Relaxed crystal structures

Sc2OTe2 (I4/mmm), relaxed in r2SCAN+rVV10:
{"group": "I4/mmm", "cell": {"a": 4.322, "c": 13.548}, "sites": [["Sc", "4c", 0, 0.5, 0], ["O", "2b", 0, 0, 0.5], ["Te", "4e", 0, 0, 0.1467]]}

Nb4SiTe4 (I4/mmm), relaxed in r2SCAN+rVV10:
{"group": "I4/mmm", "cell": {"a": 15.438, "c": 4.841}, "sites": [["Si", "4e", 0, 0, 0.2499], ["Nb", "8i", 0.1498, 0, 0], ["Nb", "8h", 0.3942, 0.3942, 0], ["Te", "8h", 0.1806, 0.1806, 0], ["Te", "8j", 0.2435, 0.5, 0]]}

Nb4SiTe2S2 (I4/mmm), relaxed in r2SCAN+rVV10:
{"group": "I4/mmm", "cell": {"a": 12.309, "c": 4.817}, "sites": [["Si", "4e", 0, 0, 0.2534], ["Nb", "8i", 0.1865, 0, 0], ["Nb", "8h", 0.3633, 0.3633, 0], ["S", "8h", 0.2007, 0.2007, 0], ["Te", "8j", 0.1771, 0.5, 0]]}

Te5O4F22 (I4/mmm), relaxed in r2SCAN+rVV10:
{"group": "I4/mmm", "cell": {"a": 12.969, "c": 7.121}, "sites": [["Te", "8f", 0.25, 0.25, 0.25], ["Te", "2a", 0, 0, 0], ["O", "8h", 0.2149, 0.2149, 0], ["F", "32o", 0.1111, 0.2526, 0.3031], ["F", "8i", 0.1414, 0, 0], ["F", "4e", 0, 0, 0.2578]]}

Te5O4F22 (I4/mmm), relaxed in r2SCAN:
{"group": "I4/mmm", "cell": {"a": 13.536, "c": 7.143}, "sites": [["Te", "8f", 0.25, 0.25, 0.25], ["Te", "2a", 0, 0, 0], ["O", "8h", 0.2167, 0.2167, 0], ["F", "32o", 0.1168, 0.2524, 0.3019], ["F", "8i", 0.1356, 0, 0], ["F", "4e", 0, 0, 0.257]]}

BeNb4Te2Cl2 (I4/mmm), relaxed in r2SCAN+rVV10:
{"group": "I4/mmm", "cell": {"a": 13.312, "c": 4.688}, "sites": [["Be", "4e", 0, 0, 0.2495], ["Nb", "8i", 0.1668, 0, 0], ["Nb", "8h", 0.3828, 0.3828, 0], ["Cl", "8h", 0.1891, 0.1891, 0], ["Te", "8j", 0.2018, 0.5, 0]]}

Ta4SiTe4 (I4/mmm), relaxed in r2SCAN+rVV10:
{"group": "I4/mmm", "cell": {"a": 15.472, "c": 4.798}, "sites": [["Si", "4e", 0, 0, 0.2499], ["Ta", "8i", 0.1477, 0, 0], ["Ta", "8h", 0.3956, 0.3956, 0], ["Te", "8h", 0.1804, 0.1804, 0], ["Te", "8j", 0.2438, 0.5, 0]]}

Mg5N2TeCl2 (I4/mmm), relaxed in r2SCAN+rVV10:
{"group": "I4/mmm", "cell": {"a": 4.17, "c": 20.175}, "sites": [["Te", "2a", 0, 0, 0], ["Mg", "2b", 0, 0, 0.5], ["N", "4e", 0, 0, 0.3955], ["Mg", "8g", 0, 0.5, 0.1201], ["Cl", "4e", 0, 0, 0.1951]]}

Mg5N2TeBr2 (I4/mmm), relaxed in r2SCAN+rVV10:
{"group": "I4/mmm", "cell": {"a": 4.187, "c": 21.61}, "sites": [["Te", "2a", 0, 0, 0], ["Mg", "2b", 0, 0, 0.5], ["N", "4e", 0, 0, 0.4031], ["Mg", "8g", 0, 0.5, 0.1119], ["Br", "4e", 0, 0, 0.1923]]}

Zr4SiTe2Cl2 (I4/mmm), relaxed in r2SCAN+rVV10:
{"group": "I4/mmm", "cell": {"a": 13.104, "c": 5.113}, "sites": [["Si", "4e", 0, 0, 0.253], ["Zr", "8i", 0.1855, 0, 0], ["Zr", "8h", 0.369, 0.369, 0], ["Cl", "8h", 0.2007, 0.2007, 0], ["Te", "8j", 0.1867, 0.5, 0]]}

Mg5N2TeF2 (I4/mmm), relaxed in r2SCAN+rVV10:
{"group": "I4/mmm", "cell": {"a": 4.072, "c": 18.443}, "sites": [["Te", "2a", 0, 0, 0], ["Mg", "2b", 0, 0, 0.5], ["N", "4e", 0, 0, 0.3796], ["Mg", "8g", 0, 0.5, 0.1355], ["F", "4e", 0, 0, 0.1767]]}
